Relaxed crystal structures

Bi4GeTe6S (P-3m1), relaxed in r2SCAN+rVV10:
{"group": "P-3m1", "cell": {"a": 4.302, "c": 24.113}, "sites": [["Bi", "2d", "1/3", "2/3", 0.1562], ["Bi", "2d", "1/3", "2/3", 0.4291], ["Ge", "1a", 0, 0, 0], ["Te", "2c", 0, 0, 0.229], ["Te", "2d", "1/3", "2/3", 0.6437], ["Te", "2d", "1/3", "2/3", 0.9312], ["S", "1b", 0, 0, 0.5]]}

Cs2GeTe3 (Cmc21), relaxed in r2SCAN+rVV10:
{"group": "Cmc2_1", "cell": {"a": 16.645, "b": 10.231, "c": 7.213}, "sites": [["Cs", "8b", 0.1592, 0.3663, 0.97], ["Ge", "4a", 0, 0.1353, 0.5421], ["Te", "8b", 0.1278, 0.2605, 0.467], ["Te", "4a", 0, 0.1038, 0.9106]]}
